Relaxed surfaces of TiAuAl (P63/mmc)

Miller indices refer to the conventional cell with roughly a = 4.4 Å, c = 5.8 Å. A slab's termination, or an adsorbate's site, needn't be the most stable one. Unless it was free, the lattice is the bulk crystal's, which may come from another functional.

A (11-20) slab (8 Al, 8 Au and 8 Ti atoms), relaxed in r2SCAN:
24
Lattice="5.8398 0 0 0 7.6175 0 0 0 21.3246" pbc="T T F"
Al 1.46 2.475 7.208
Al 4.38 5.142 7.208
Ti 0 0 7.422
Ti 2.92 0 7.422
Au 4.38 2.493 7.351
Au 1.46 5.125 7.351
Ti 0 3.809 9.457
Ti 2.92 3.809 9.457
Au 1.46 1.292 9.579
Al 4.38 1.251 9.579
Au 4.38 6.326 9.579
Al 1.46 6.367 9.579
Au 4.38 2.517 11.746
Al 1.46 2.559 11.746
Au 1.46 5.101 11.746
Al 4.38 5.059 11.746
Ti 0 0 11.868
Ti 2.92 0 11.868
Ti 0 3.809 13.903
Ti 2.92 3.809 13.903
Au 1.46 1.316 13.973
Au 4.38 6.301 13.973
Al 4.38 1.333 14.116
Al 1.46 6.284 14.116

A (11-20) slab with H added as an adsorbate (16 Al, 16 Au, 1 H and 16 Ti atoms, net moment 0.5 μB), relaxed in r2SCAN with the first 24 atoms held:
49
Lattice="5.8398 7.6175 0 -5.8398 7.6175 0 0 0 21.3246" pbc="T T F"
Al 1.46 2.475 5.958
Al -1.46 5.142 5.958
Al 1.46 10.093 5.958
Al -1.46 12.76 5.958
Au -1.46 2.493 6.101
Au 1.46 5.125 6.101
Au -1.46 10.11 6.101
Au 1.46 12.742 6.101
Ti 0 0 6.172
Ti -2.92 7.618 6.172
Ti 0 7.618 6.172
Ti 2.92 7.618 6.172
Ti -2.92 3.809 8.207
Ti 0 3.809 8.207
Ti 2.92 3.809 8.207
Ti 0 11.426 8.207
Au -1.46 6.326 8.329
Au 4.38 6.326 8.329
Al -4.38 6.367 8.329
Al 1.46 6.367 8.329
Au -4.38 8.909 8.329
Al -1.46 8.868 8.329
Au 1.46 8.909 8.329
Al 4.38 8.868 8.329
Au -1.453 2.523 10.491
Al 1.459 2.555 10.49
Al -1.474 5.056 10.496
Au 1.46 5.093 10.497
Au -1.468 10.141 10.491
Al 1.461 10.186 10.496
Al -1.446 12.673 10.496
Au 1.46 12.733 10.509
Ti -2.904 7.623 10.638
Ti -0.002 7.609 10.598
Ti 2.921 7.608 10.599
Ti 5.823 7.623 10.639
Ti -2.922 3.818 12.671
Ti 0.016 3.792 12.669
Ti 2.902 3.793 12.668
Au -1.418 6.27 12.729
Au 4.338 6.27 12.729
Au -4.378 8.841 12.722
Au 1.459 8.932 12.707
Ti 0.001 11.434 12.669
Al -1.366 8.941 12.835
Al 4.282 8.941 12.835
Al -4.381 6.255 12.905
Al 1.459 6.28 12.86
H 1.46 3.003 13.7
